Relaxed structures from a DFT study of an O vacancy near the interface of amorphous SiO2 on amorphous InGaZnO4

They can include metastable forms and reference structures, such as a clean host or a free molecule. Learned potentials proposed many of the starting structures, and made any amorphous part.

A periodic cell (Ga20In20O149Si35Zn20, charge -2), relaxed in r2SCAN:
244
Lattice="11 0 0 0 11 0 0 0 26.3236" pbc="T T T"
Si 9.348 10.061 0.105
O 7.661 9.981 0.164
O 9.839 0.526 0.415
O 6.808 1.897 0.461
O 1.547 7.502 0.483
Zn 8.909 2.122 0.589
O 4.708 3.712 0.6
Zn 0.484 5.787 0.578
Ga 6.319 0.159 0.724
O 2.201 2.524 0.727
O 2.178 10.47 0.786
In 5.414 5.799 0.906
O 9.576 6.017 0.973
O 6.661 7.472 1.119
O 10.006 9.013 1.178
In 8.634 7.533 1.917
Ga 0.894 8.685 1.914
Zn 3.016 3.892 1.978
In 1.905 1.004 2.179
O 9.079 3.233 2.152
O 1.084 4.741 2.193
O 6.042 10.789 2.478
O 4.286 5.409 2.66
Zn 4.604 9.374 2.669
Ga 10.717 3.61 2.848
O 2.671 8.447 2.825
O 10.938 7.453 3.089
O 0.72 10.245 3.113
O 6.017 2.859 3.183
O 0.468 2.012 3.332
O 3.504 10.923 3.325
O 3.153 2.539 3.439
Zn 7.866 2.46 3.397
Zn 3.657 6.994 3.721
O 8.159 8.553 3.679
Ga 5.547 4.531 3.772
Zn 7.39 10.29 3.845
O 7.011 5.651 3.864
Zn 0.792 5.899 3.917
In 5.018 1.225 3.994
Ga 2.229 9.841 4.138
O 8.546 0.831 4.205
O 5.119 8.233 4.221
O 10.381 4.502 4.495
In 10.62 0.601 4.653
Zn 6.829 7.421 4.837
In 9.954 8.178 4.799
O 2.415 6.146 4.948
Ga 2.519 2.208 5.148
In 8.413 4.918 5.289
O 6.161 10.923 5.273
O 1.725 0.557 5.39
O 4.763 4.606 5.45
O 7.251 3.172 5.653
O 2.66 9.021 5.696
O 8.599 6.929 5.848
O 10.595 9.833 5.786
O 4.219 1.892 5.92
Zn 5.013 9.361 5.923
O 0.211 6.988 6.099
In 7.859 1.204 6.344
O 10.047 1.809 6.34
O 1.811 3.553 6.254
Zn 10.809 3.603 6.344
Ga 3.124 4.945 6.262
Ga 1.926 7.52 6.486
Ga 5.609 3.493 6.724
O 6.188 7.965 6.847
In 1.941 10.472 7.244
O 9.38 4.742 7.258
O 3.2 6.436 7.396
Ga 9.979 6.584 7.466
O 8.105 10.467 7.501
O 6.078 1.827 7.639
Zn 9.973 9.804 7.635
O 4.235 10.133 7.582
Ga 4.452 0.961 7.657
O 6.412 4.898 7.81
O 3.905 3.887 7.877
Zn 5.244 6.605 7.916
Ga 7.483 8.757 7.904
O 2.693 1.24 8.234
O 1.611 8.572 8.165
O 9.2 8.071 8.287
Zn 10.278 1.611 8.376
Ga 2.313 3.017 8.441
O 8.416 2.234 8.504
O 0.27 10.946 8.488
Ga 7.911 4.05 8.578
O 0.477 3.202 8.737
O 0.417 6.079 8.696
Ga 6.772 1.49 9.416
In 2.281 6.936 9.386
O 4.443 7.562 9.501
Ga 10.769 4.66 9.642
O 6.83 8.998 9.633
O 4.984 0.723 9.715
In 4.761 9.604 9.73
Zn 4.766 4.097 9.768
O 8.927 5.011 9.813
Zn 0.899 9.626 9.979
O 6.55 3.287 10.063
O 3.046 3.064 10.248
O 3.463 5.556 10.594
O 2.811 10.098 10.714
O 7.545 0.65 10.884
In 3.092 1.117 10.898
In 8.333 9.614 10.912
O 10.287 10.286 10.893
O 1.394 7.97 11.084
Ga 8.114 5.859 11.235
O 0.429 4.966 11.348
O 6.292 5.916 11.332
Ga 4.709 6.815 11.3
O 9.708 2.453 11.366
Zn 2.283 4.296 11.55
O 9.028 7.363 11.707
Ga 10.546 0.879 11.806
O 1.243 1.561 11.914
In 7.694 2.517 11.887
O 4.754 8.601 11.994
In 0.145 6.936 12.398
O 8.129 4.513 12.543
Zn 10.242 3.933 12.592
In 2.678 8.943 12.688
O 5.77 2.781 12.851
O 7.57 9.51 12.887
O 3.606 1.302 12.981
O 4.383 5.954 13.133
In 6.131 4.812 13.304
O 9.937 0.082 13.445
O 2.418 4.223 13.502
O 2.054 6.943 13.521
Ga 5.76 9.213 13.495
Zn 8.537 7.947 13.608
O 5.905 0.207 13.652
Si 5.038 1.573 13.685
O 1.396 10.203 13.725
O 10.304 5.58 13.755
O 10.411 8.437 13.758
Zn 7.921 0.177 13.857
In 1.788 2.078 13.891
Si 2.999 5.696 13.984
O 8.182 2.065 14.099
O 10.766 2.752 14.071
Si 10.875 9.931 14.157
O 6.652 7.738 14.403
O 4.107 9.187 14.471
Si 9.446 2.579 14.998
O 4.707 2.118 15.163
O 6.396 5.218 15.257
Si 9.787 5.486 15.271
O 8.644 6.65 15.49
O 9.113 4.053 15.596
O 3.352 5.693 15.566
Si 6.984 6.654 15.59
O 10.491 10.092 15.744
O 1.785 1.826 15.869
Si 4.063 9.602 16.048
O 9.725 1.585 16.245
O 0.042 5.733 16.237
O 5.431 10.445 16.289
O 2.717 10.394 16.416
O 7.96 10.704 16.392
Si 9.554 0.035 16.649
Si 4.862 2.305 16.774
Si 2.358 0.876 17.003
O 4.553 3.837 17.049
O 6.563 7.193 17.043
Si 3.575 5.102 17.067
O 4.193 8.37 17.058
Si 6.576 0.116 17.191
O 6.337 1.722 17.168
O 3.773 1.43 17.581
O 2.089 4.779 17.636
Si 0.639 5.501 17.704
Si 5.212 7.447 17.905
O 4.338 6.111 18.076
O 1.335 0.769 18.247
O 9.899 10.791 18.196
O 0.791 6.996 18.317
O 10.615 4.607 18.581
O 6.578 10.567 18.704
Si 10.957 0.671 19.067
O 10.216 2.084 19.296
O 5.766 8.131 19.272
O 2.773 8.18 19.665
Si 10.44 3.588 19.826
Si 1.391 7.343 19.768
Si 5.955 9.641 19.879
O 3.268 3.739 20.329
O 4.456 10.058 20.345
Si 4.95 3.807 20.512
O 1.676 5.959 20.509
O 0.237 10.946 20.469
O 0.358 8.292 20.589
O 0.758 3.548 20.729
O 9.178 4.072 20.735
O 4.973 5.487 20.882
Si 3.452 8.936 20.938
Si 2.042 4.468 21.031
O 6.846 9.763 21.209
Si 0.689 9.688 21.363
O 2.269 9.715 21.717
O 4.159 7.837 21.898
O 5.034 3.155 22.106
Si 5.027 6.468 22.12
Si 8.885 3.94 22.319
O 6.568 6.915 22.339
O 7.631 2.996 22.622
O 2.171 4.678 22.63
Si 6.835 10.378 22.738
O 6.135 0.834 22.783
O 8.953 8.024 22.83
O 10.909 9.76 22.753
Si 6.143 2.44 22.994
O 10.242 3.414 23.017
O 8.613 5.397 23.049
O 8.42 10.608 23.066
Si 7.897 6.869 23.206
Si 9.487 9.451 23.412
O 4.503 5.697 23.483
O 6.182 9.367 23.794
Si 3.04 5.095 23.904
O 5.827 2.772 24.562
Si 10.646 3.441 24.587
O 2.366 6.375 24.678
O 0.826 2.364 24.811
O 3.044 3.753 24.837
O 7.601 6.926 24.808
O 2.857 9.11 25.049
O 9.723 9.392 24.998
O 3.067 0.959 25.105
O 10.966 4.937 25.162
O 9.217 3.157 25.338
Si 2.329 2.403 25.433
In 8.74 5.259 25.611
In 6.203 8.457 25.611
Si 2.757 7.594 25.68
Si 3.207 10.5 25.864
Si 6.006 3.187 26.108
O 4.301 7.298 26.188
O 6.909 4.549 26.275
O 4.815 10.31 26.312

A periodic cell (Ga20In20O149Si35Zn20, charge -1, net moment 1 μB), relaxed in r2SCAN:
244
Lattice="11 0 0 0 11 0 0 0 26.3236" pbc="T T T"
Si 9.353 10.066 0.111
O 7.664 9.988 0.164
O 9.837 0.535 0.407
O 6.796 1.901 0.394
O 1.558 7.505 0.485
Zn 8.905 2.128 0.583
O 4.695 3.721 0.569
Zn 0.494 5.794 0.599
Ga 6.319 0.171 0.722
O 2.192 2.537 0.726
O 2.19 10.489 0.786
In 5.416 5.8 0.923
O 9.591 6.016 1.004
O 6.678 7.46 1.125
O 10.009 9.017 1.183
In 8.649 7.537 1.944
Ga 0.894 8.686 1.93
Zn 3 3.902 1.994
O 9.069 3.239 2.141
In 1.906 1.012 2.186
O 1.081 4.746 2.204
O 6.046 10.803 2.474
O 4.282 5.407 2.662
Zn 4.607 9.386 2.685
Ga 10.706 3.614 2.85
O 2.667 8.453 2.829
O 10.928 7.458 3.099
O 0.721 10.252 3.115
O 6.016 2.866 3.166
O 0.459 2.017 3.328
O 3.507 10.929 3.33
O 3.15 2.542 3.439
Zn 7.866 2.47 3.406
Zn 3.651 6.997 3.725
O 8.158 8.562 3.692
Ga 5.55 4.532 3.779
Zn 7.39 10.3 3.848
O 7.011 5.656 3.865
Zn 0.78 5.903 3.937
In 5.02 1.235 3.995
Ga 2.229 9.851 4.145
O 8.546 0.839 4.207
O 5.117 8.234 4.219
O 10.37 4.503 4.496
In 10.62 0.607 4.656
Zn 6.827 7.424 4.843
In 9.952 8.188 4.817
O 2.412 6.149 4.951
Ga 2.521 2.212 5.153
In 8.407 4.925 5.301
O 6.157 10.926 5.271
O 1.728 0.561 5.39
O 4.762 4.61 5.452
O 7.246 3.173 5.644
O 2.659 9.025 5.701
O 10.606 9.841 5.796
O 4.222 1.899 5.922
O 8.597 6.935 5.859
Zn 5.01 9.363 5.922
O 0.212 6.989 6.106
In 7.86 1.207 6.347
O 10.047 1.812 6.343
O 1.81 3.557 6.255
Zn 10.808 3.606 6.346
Ga 3.122 4.948 6.264
Ga 1.927 7.524 6.492
Ga 5.604 3.491 6.725
O 6.184 7.963 6.844
In 1.936 10.474 7.245
O 9.38 4.745 7.264
O 3.2 6.437 7.399
Ga 9.98 6.587 7.475
O 8.103 10.467 7.499
O 6.078 1.827 7.641
Zn 9.971 9.812 7.643
O 4.236 10.131 7.583
Ga 4.455 0.957 7.655
O 6.413 4.895 7.811
O 3.904 3.889 7.88
Zn 5.245 6.601 7.914
Ga 7.483 8.754 7.897
O 2.698 1.238 8.236
O 1.616 8.574 8.175
O 9.201 8.076 8.294
Zn 10.281 1.615 8.377
Ga 2.316 3.014 8.444
O 8.417 2.231 8.504
O 0.273 10.95 8.495
Ga 7.912 4.047 8.579
O 0.482 3.203 8.738
O 0.418 6.083 8.704
Ga 6.775 1.482 9.416
In 2.287 6.93 9.388
O 4.447 7.555 9.504
Ga 10.772 4.659 9.642
O 6.827 8.993 9.626
O 4.989 0.714 9.718
In 4.76 9.597 9.723
Zn 4.769 4.09 9.768
O 8.929 5.001 9.819
Zn 0.906 9.615 9.977
O 6.551 3.281 10.063
O 3.051 3.056 10.252
O 3.467 5.55 10.597
O 2.816 10.09 10.717
O 7.552 0.643 10.885
In 3.099 1.109 10.895
In 8.337 9.6 10.894
O 10.291 10.267 10.891
O 1.406 7.96 11.094
Ga 8.118 5.852 11.238
O 0.436 4.957 11.348
O 6.297 5.912 11.341
Ga 4.714 6.807 11.302
O 9.715 2.441 11.363
Zn 2.289 4.289 11.551
O 9.034 7.357 11.7
Ga 10.549 0.864 11.796
O 1.248 1.541 11.909
In 7.699 2.519 11.875
O 4.752 8.588 12.003
In 0.153 6.924 12.397
O 8.131 4.505 12.546
Zn 10.252 3.917 12.586
In 2.68 8.932 12.691
O 5.777 2.774 12.849
O 7.563 9.502 12.867
O 3.612 1.294 12.986
O 4.388 5.941 13.141
In 6.138 4.804 13.309
O 9.943 0.07 13.439
O 2.421 4.208 13.503
O 2.06 6.929 13.538
Ga 5.763 9.204 13.495
Zn 8.54 7.947 13.595
O 5.907 0.2 13.672
Si 5.044 1.569 13.684
O 10.297 5.566 13.742
O 1.401 10.189 13.735
Zn 7.927 0.177 13.806
O 10.414 8.423 13.756
In 1.787 2.062 13.882
Si 3.004 5.678 13.987
O 8.186 2.055 14.096
O 10.772 2.738 14.072
Si 10.877 9.918 14.156
O 6.672 7.74 14.413
O 4.112 9.182 14.478
Si 9.45 2.563 14.996
O 4.718 2.138 15.162
O 6.396 5.216 15.266
Si 9.793 5.468 15.259
O 8.658 6.633 15.502
O 9.121 4.038 15.598
O 3.367 5.65 15.574
Si 7.001 6.647 15.592
O 10.485 10.075 15.741
O 1.8 1.815 15.864
Si 4.06 9.59 16.052
O 9.725 1.568 16.245
O 0.07 5.708 16.204
O 5.419 10.443 16.314
O 2.712 10.373 16.435
O 7.956 10.691 16.416
Si 9.552 0.018 16.648
Si 4.857 2.289 16.768
Si 2.356 0.862 17.001
O 6.58 7.186 17.049
O 4.559 3.813 17.127
Si 3.587 5.09 17.079
O 4.196 8.346 17.052
Si 6.576 0.108 17.203
O 6.328 1.717 17.197
O 3.772 1.417 17.585
O 2.099 4.795 17.669
Si 0.637 5.501 17.681
Si 5.225 7.439 17.898
O 4.363 6.094 18.094
O 9.911 10.772 18.196
O 1.336 0.782 18.251
O 0.757 7 18.296
O 10.603 4.612 18.554
O 6.577 10.57 18.725
Si 10.951 0.675 19.057
O 10.187 2.084 19.261
O 5.765 8.119 19.276
O 2.744 8.172 19.642
Si 1.334 7.382 19.741
Si 10.411 3.585 19.784
Si 5.954 9.628 19.882
O 4.449 10.044 20.335
O 3.227 3.86 20.355
O 0.241 0.001 20.484
O 1.583 6.009 20.537
O 0.316 8.354 20.542
Si 4.823 3.907 20.634
O 0.736 3.539 20.69
O 9.163 4.072 20.711
O 5.149 5.487 20.879
Si 3.432 8.928 20.907
Si 1.935 4.527 21.05
O 6.832 9.747 21.221
Si 0.677 9.722 21.354
O 2.262 9.704 21.7
O 4.138 7.799 21.846
O 5.087 3.054 21.999
Si 5.055 6.494 22.134
Si 8.899 3.954 22.303
O 6.567 6.959 22.392
O 7.64 2.997 22.579
O 2.11 4.683 22.639
O 6.146 0.815 22.803
O 8.976 8.029 22.828
O 10.917 9.779 22.754
Si 6.841 10.35 22.752
Si 6.188 2.411 22.994
O 10.253 3.436 23.005
O 8.602 5.405 23.009
O 8.422 10.601 23.068
Si 7.925 6.88 23.225
O 4.47 5.641 23.407
Si 9.502 9.457 23.42
O 6.183 9.349 23.806
Si 3 5.104 23.907
O 5.809 2.833 24.509
Si 10.643 3.451 24.585
O 2.374 6.405 24.657
O 0.819 2.369 24.803
O 3.026 3.758 24.819
O 7.642 6.928 24.823
O 9.733 9.395 25.003
O 3.072 0.973 25.1
O 2.864 9.122 25.05
O 10.969 4.942 25.169
O 9.206 3.165 25.318
Si 2.318 2.406 25.437
In 6.22 8.462 25.639
In 8.749 5.26 25.655
Si 2.766 7.61 25.685
Si 3.215 10.514 25.866
Si 5.993 3.203 26.081
O 4.314 7.291 26.169
O 6.899 4.56 26.253
O 4.824 10.319 26.299

A periodic cell (Ga20In20O149Si35Zn20), relaxed in r2SCAN:
244
Lattice="11 0 0 0 11 0 0 0 26.3236" pbc="T T T"
Si 9.312 10.05 0.091
O 4.732 10.255 0.095
O 7.618 9.937 0.165
O 6.693 1.864 0.292
O 9.739 0.533 0.4
O 4.64 3.738 0.509
O 1.569 7.427 0.495
Zn 8.82 2.136 0.581
Zn 0.459 5.75 0.57
Ga 6.276 0.141 0.703
O 2.179 2.47 0.712
O 2.068 10.381 0.8
In 5.436 5.754 0.924
O 9.553 6.007 0.96
O 6.675 7.424 1.159
O 10.011 9.03 1.173
In 8.666 7.546 1.91
Ga 0.943 8.711 1.874
Zn 3.012 3.855 1.956
In 1.896 0.98 2.189
O 9.042 3.215 2.164
O 1.071 4.71 2.184
O 6.082 10.794 2.478
O 4.319 5.376 2.667
Zn 4.646 9.369 2.685
Ga 10.688 3.6 2.849
O 2.724 8.438 2.818
O 10.966 7.461 3.067
O 0.746 10.227 3.14
O 6.015 2.838 3.153
O 0.441 1.998 3.3
O 3.524 10.914 3.3
O 3.146 2.522 3.429
Zn 7.871 2.475 3.473
Zn 3.686 6.976 3.728
O 8.183 8.547 3.672
Ga 5.574 4.503 3.791
O 7.033 5.627 3.909
Zn 0.824 5.897 3.887
Zn 7.419 10.287 3.864
In 5.042 1.198 3.992
Ga 2.267 9.823 4.137
O 8.568 0.825 4.247
O 5.153 8.211 4.242
O 10.371 4.523 4.486
In 10.66 0.608 4.662
In 9.987 8.181 4.781
O 2.434 6.142 4.929
Zn 6.851 7.407 4.867
Ga 2.579 2.219 5.17
O 6.162 10.878 5.268
O 1.773 0.567 5.38
In 8.419 4.943 5.375
O 4.782 4.593 5.452
O 7.3 3.159 5.576
O 2.684 9.014 5.702
O 8.614 6.964 5.848
O 10.606 9.837 5.769
O 4.285 1.901 5.904
Zn 5.035 9.31 5.964
O 0.214 7.007 6.102
O 10.127 1.871 6.309
O 1.881 3.573 6.258
Zn 10.89 3.664 6.323
Ga 3.171 4.991 6.288
In 7.941 1.25 6.364
Ga 1.917 7.535 6.514
Ga 5.652 3.518 6.738
O 6.223 7.943 6.94
In 2.011 10.5 7.24
O 9.467 4.778 7.285
O 3.044 6.403 7.448
Ga 10.017 6.633 7.5
O 8.193 10.506 7.458
O 6.153 1.838 7.619
Zn 10.06 9.826 7.643
O 4.266 10.156 7.576
Ga 4.523 0.978 7.653
O 6.604 4.921 7.665
O 4.015 3.913 7.902
Ga 7.524 8.841 7.878
O 2.762 1.279 8.176
O 1.594 8.633 8.174
Zn 10.38 1.671 8.339
O 9.221 8.127 8.284
Zn 5.669 6.627 8.376
O 0.338 0.006 8.454
O 8.507 2.232 8.457
Ga 2.413 3.039 8.464
Ga 7.98 4.041 8.597
O 0.577 3.263 8.751
O 0.374 6.17 8.777
Ga 6.836 1.482 9.422
In 2.293 6.98 9.407
O 4.358 7.657 9.513
O 6.849 9.116 9.588
O 5.046 0.735 9.701
Ga 10.79 4.688 9.662
In 4.763 9.639 9.741
Zn 4.856 4.132 9.837
O 6.639 3.317 9.931
O 8.953 4.923 9.923
Zn 0.961 9.68 9.988
O 3.151 3.048 10.255
O 6.276 6.127 10.429
O 3.491 5.578 10.582
O 2.861 10.155 10.777
O 10.333 10.359 10.833
O 7.694 0.721 10.87
In 8.387 9.637 10.876
In 3.197 1.156 11.031
O 1.406 8.033 11.1
Ga 7.933 5.877 11.204
O 0.552 4.998 11.321
Ga 4.775 6.762 11.334
O 9.794 2.554 11.409
Zn 2.379 4.286 11.531
O 8.973 7.331 11.642
Ga 10.604 0.929 11.801
In 7.755 2.706 11.806
O 1.304 1.618 11.991
O 4.745 8.519 12.093
In 0.149 6.935 12.343
O 5.727 2.535 12.374
Zn 10.602 3.858 12.616
O 7.62 4.687 12.581
In 2.696 8.973 12.779
O 7.566 9.493 12.787
O 3.631 1.157 13.119
O 4.574 5.747 13.085
O 9.941 0.092 13.371
O 2.196 6.899 13.418
O 2.454 4.196 13.459
Zn 8.508 7.926 13.533
Zn 7.931 0.247 13.6
Si 5.144 1.581 13.588
O 10.237 5.526 13.629
Ga 5.76 9.246 13.55
O 5.963 0.172 13.684
O 10.4 8.421 13.674
O 1.357 10.18 13.839
In 5.984 4.269 13.908
Si 3.121 5.644 13.905
In 1.913 2.068 14.029
O 8.239 2.122 13.984
O 10.874 2.72 14.159
Si 10.799 9.917 14.15
O 6.665 7.822 14.429
O 4.107 9.34 14.575
O 5.166 2.587 14.829
Si 9.469 2.57 14.969
Si 9.754 5.468 15.171
O 8.67 6.677 15.406
O 9.059 4.051 15.505
O 6.353 5.361 15.546
O 3.428 5.63 15.493
Si 7.021 6.78 15.638
O 10.196 10.043 15.671
O 2.189 2.136 16.004
O 0.042 5.651 16.114
Si 4.082 9.861 16.134
O 9.732 1.583 16.218
O 5.321 10.881 16.354
O 2.735 10.627 16.582
O 7.823 10.938 16.639
Si 9.443 0.058 16.683
Si 3.588 5.172 17.041
O 6.689 7.445 17.069
O 4.326 8.639 17.149
Si 2.468 1.124 17.202
O 4.438 3.828 17.22
Si 6.442 0.352 17.406
Si 0.549 5.474 17.625
O 2.088 4.987 17.651
O 6.269 1.929 17.784
O 4.409 6.241 17.939
Si 5.292 7.58 17.882
O 1.205 1.074 18.206
O 3.717 1.536 18.176
O 9.959 10.743 18.174
Si 4.879 2.675 18.253
O 0.453 6.953 18.287
O 10.585 4.455 18.448
O 6.361 10.559 18.814
Si 10.914 0.703 19.065
O 10.001 2.012 19.367
O 5.762 8.065 19.363
O 2.514 8.07 19.574
Si 1.069 7.343 19.714
Si 10.33 3.536 19.757
Si 5.818 9.582 19.963
Si 4.718 3.732 20.44
O 3.124 4.03 20.428
O 4.281 9.877 20.398
O 0.357 10.982 20.434
O 0.084 8.359 20.497
O 1.272 5.991 20.567
O 0.665 3.46 20.654
O 9.129 4.132 20.694
O 5.349 5.229 20.733
Si 3.277 8.706 20.864
Si 1.757 4.545 21.078
Si 0.582 9.665 21.33
O 6.694 9.749 21.299
O 4.015 7.483 21.649
O 5.056 2.847 21.775
O 2.131 9.42 21.759
Si 5.027 6.254 21.952
Si 8.833 3.932 22.273
O 6.46 6.865 22.364
O 7.568 2.964 22.497
O 1.877 4.67 22.679
O 10.766 9.813 22.695
O 8.859 7.999 22.836
Si 6.71 10.318 22.829
O 6.046 0.787 22.938
Si 6.108 2.389 22.913
O 10.172 3.388 22.994
O 8.528 5.36 23.045
O 4.381 5.4 23.204
Si 7.814 6.833 23.202
O 8.285 10.557 23.165
Si 9.4 9.427 23.418
Si 2.936 4.981 23.844
O 6.027 9.297 23.855
O 5.735 2.935 24.406
Si 10.58 3.4 24.568
O 2.971 3.617 24.739
O 2.442 6.282 24.693
O 0.732 2.296 24.822
O 7.536 6.884 24.81
O 9.698 9.355 24.998
O 2.983 0.859 25.123
O 2.847 9.027 25.073
O 10.926 4.89 25.159
O 9.14 3.144 25.312
Si 2.247 2.312 25.415
In 8.711 5.244 25.599
Si 2.78 7.511 25.695
In 6.185 8.407 25.659
Si 3.141 10.416 25.9
Si 5.927 3.198 25.996
O 4.328 7.237 26.202
O 6.882 4.512 26.262

A periodic cell (Ga20In20O149Si35Zn20, charge +2), relaxed in r2SCAN:
244
Lattice="11 0 0 0 11 0 0 0 26.3236" pbc="T T T"
O 6.926 4.545 0.042
Si 9.363 10.076 0.098
O 4.8 10.313 0.086
O 7.675 9.984 0.24
O 9.838 0.553 0.359
O 6.765 1.893 0.369
O 4.662 3.764 0.532
O 1.64 7.454 0.491
Zn 8.904 2.133 0.58
Zn 0.534 5.785 0.643
O 2.186 2.532 0.721
Ga 6.316 0.174 0.763
O 2.142 10.451 0.811
In 5.47 5.8 0.989
O 9.642 6.009 1.083
O 6.758 7.437 1.171
O 10.079 9.042 1.154
Ga 0.966 8.736 1.91
Zn 3.022 3.896 2.001
In 8.74 7.586 1.96
In 1.916 1.02 2.208
O 9.08 3.221 2.155
O 1.105 4.733 2.236
O 6.075 10.811 2.521
O 4.325 5.405 2.691
Zn 4.631 9.407 2.728
O 2.723 8.472 2.835
Ga 10.709 3.619 2.875
O 10.97 7.502 3.099
O 0.754 10.27 3.141
O 6.024 2.853 3.163
O 0.474 2.028 3.35
O 3.524 10.947 3.349
Zn 7.879 2.475 3.437
O 3.168 2.548 3.452
O 8.192 8.57 3.703
Ga 5.573 4.51 3.815
Zn 3.678 7.005 3.755
O 7.03 5.634 3.911
Zn 0.794 5.921 3.939
Zn 7.416 10.3 3.894
In 5.049 1.226 4.029
O 8.568 0.843 4.238
Ga 2.253 9.865 4.172
O 5.154 8.231 4.254
O 10.364 4.527 4.507
In 10.649 0.625 4.683
In 9.977 8.197 4.828
O 2.43 6.152 4.936
Zn 6.848 7.411 4.875
Ga 2.565 2.23 5.176
O 6.171 10.907 5.305
O 1.765 0.581 5.416
In 8.409 4.929 5.371
O 4.777 4.603 5.47
O 7.267 3.16 5.609
O 2.679 9.019 5.714
O 10.628 9.851 5.792
O 4.267 1.914 5.942
O 8.603 6.95 5.861
Zn 5.027 9.321 5.977
O 0.204 6.985 6.104
O 10.08 1.871 6.332
O 1.866 3.571 6.281
Ga 3.158 4.995 6.287
In 7.897 1.239 6.37
Zn 10.868 3.657 6.352
Ga 1.903 7.537 6.51
Ga 5.629 3.503 6.749
O 6.215 7.944 6.931
O 9.425 4.758 7.291
In 2.004 10.497 7.263
O 3.039 6.408 7.443
Ga 9.99 6.612 7.501
O 8.19 10.498 7.459
O 4.249 10.166 7.585
Ga 4.513 0.984 7.679
O 6.137 1.843 7.671
O 6.552 4.881 7.74
Zn 10.051 9.822 7.665
O 3.985 3.914 7.907
Ga 7.521 8.833 7.875
O 1.556 8.621 8.168
O 2.757 1.272 8.268
Zn 10.345 1.656 8.34
Zn 5.629 6.619 8.325
O 9.209 8.112 8.288
Ga 2.377 3.056 8.45
O 0.332 0.011 8.471
O 8.47 2.207 8.532
Ga 7.959 4.015 8.619
O 0.539 3.248 8.734
O 0.355 6.145 8.769
In 2.261 6.959 9.384
Ga 6.824 1.466 9.486
O 4.331 7.653 9.467
O 6.823 9.111 9.579
O 5.036 0.719 9.738
Ga 10.777 4.667 9.664
In 4.75 9.629 9.739
Zn 4.822 4.148 9.793
O 8.94 4.932 9.904
Zn 0.893 9.636 9.962
O 6.577 3.279 10.055
O 3.105 3.075 10.26
O 6.26 6.13 10.407
O 3.472 5.585 10.575
O 2.812 10.104 10.722
O 10.218 10.294 10.756
In 3.069 1.126 10.851
In 8.314 9.541 10.924
O 7.624 0.709 11.006
Ga 7.93 5.909 11.137
O 1.366 8.003 11.082
Ga 4.75 6.804 11.244
O 0.55 4.97 11.318
O 9.713 2.569 11.389
Zn 2.41 4.289 11.592
O 8.938 7.357 11.64
Ga 10.426 0.889 11.664
O 1.171 1.477 11.831
In 7.694 2.709 11.888
O 4.761 8.553 12.002
In 0.141 6.89 12.337
O 7.641 4.739 12.537
Zn 10.641 3.81 12.603
In 2.676 8.943 12.672
O 5.689 2.691 12.85
O 7.527 9.438 12.869
O 3.551 1.144 12.968
O 4.514 5.906 13.079
O 9.88 0.051 13.317
O 2.469 4.26 13.491
O 2.128 6.96 13.459
Ga 5.734 9.151 13.536
Zn 7.856 0.227 13.596
O 10.219 5.493 13.617
Zn 8.5 7.865 13.573
O 5.865 0.129 13.678
Si 4.969 1.471 13.68
In 5.965 4.554 13.735
O 10.399 8.395 13.65
O 1.329 10.236 13.725
In 1.649 1.522 13.89
Si 3.066 5.708 13.93
O 8.165 2.098 14.004
O 10.812 2.627 14.098
Si 10.776 9.899 14.079
O 6.614 7.685 14.435
O 4.049 9.153 14.479
Si 9.432 2.527 14.951
O 4.667 2.091 15.144
Si 9.78 5.436 15.168
O 8.661 6.623 15.417
O 9.108 4.014 15.521
O 3.459 5.692 15.518
O 6.378 5.226 15.554
O 10.353 10.036 15.646
Si 7.015 6.683 15.664
O 1.733 1.677 15.873
O 0.074 5.686 16.088
Si 4.007 9.527 16.07
O 9.623 1.517 16.193
O 5.337 10.42 16.321
O 7.867 10.639 16.422
O 2.639 10.264 16.476
Si 9.454 10.968 16.604
Si 4.774 2.227 16.765
Si 2.294 0.76 17.041
Si 3.606 5.107 17.033
O 4.455 3.749 17.09
O 6.667 7.31 17.107
O 4.199 8.284 17.06
Si 6.506 0.073 17.208
O 6.253 1.683 17.198
O 3.709 1.342 17.589
O 2.1 4.898 17.624
Si 0.598 5.507 17.592
Si 5.26 7.422 17.913
O 4.462 6.036 18.058
O 9.873 10.713 18.134
O 0.613 6.996 18.242
O 1.294 0.708 18.307
O 10.568 4.581 18.439
O 6.527 10.538 18.735
Si 10.855 0.65 19.02
O 10.088 2.069 19.128
O 5.702 8.086 19.343
O 2.611 8.113 19.601
Si 10.33 3.556 19.661
Si 1.154 7.401 19.69
Si 5.859 9.63 19.882
O 4.323 10.056 20.214
O 0.165 8.425 20.449
O 0.051 0.057 20.503
O 0.666 3.486 20.572
O 1.322 6.052 20.567
O 9.129 4.044 20.651
O 3.133 4.059 20.693
O 5.328 5.538 20.803
Si 3.289 8.972 20.793
Si 1.654 4.593 21.121
O 6.64 9.733 21.285
Si 0.541 9.758 21.307
Si 4.503 4.299 21.438
O 2.139 9.744 21.601
O 4.039 7.864 21.777
O 5.21 2.994 21.935
Si 5.035 6.649 21.963
Si 8.883 3.934 22.246
O 7.708 2.885 22.573
O 1.665 4.73 22.737
O 6.394 6.992 22.663
O 10.852 9.736 22.745
O 8.879 8.011 22.813
Si 6.768 10.332 22.806
O 6.081 0.798 22.93
O 4.172 5.331 22.856
O 8.463 5.38 22.885
Si 6.256 2.38 23.035
O 10.24 3.5 22.997
O 8.361 10.582 23.032
Si 7.886 6.84 23.268
Si 9.432 9.436 23.401
Si 2.764 5.03 23.856
O 6.157 9.355 23.911
O 5.845 2.96 24.491
Si 10.633 3.468 24.575
O 2.562 6.42 24.608
O 2.982 3.691 24.722
O 0.776 2.346 24.8
O 7.707 6.872 24.88
O 9.649 9.372 24.987
O 3.048 0.935 25.13
O 2.913 9.1 25.083
O 0.015 4.936 25.204
O 9.197 3.2 25.321
Si 2.272 2.357 25.435
Si 2.855 7.595 25.714
In 6.294 8.447 25.706
In 8.774 5.247 25.76
Si 3.211 10.49 25.914
Si 5.987 3.224 26.097
O 4.4 7.277 26.198
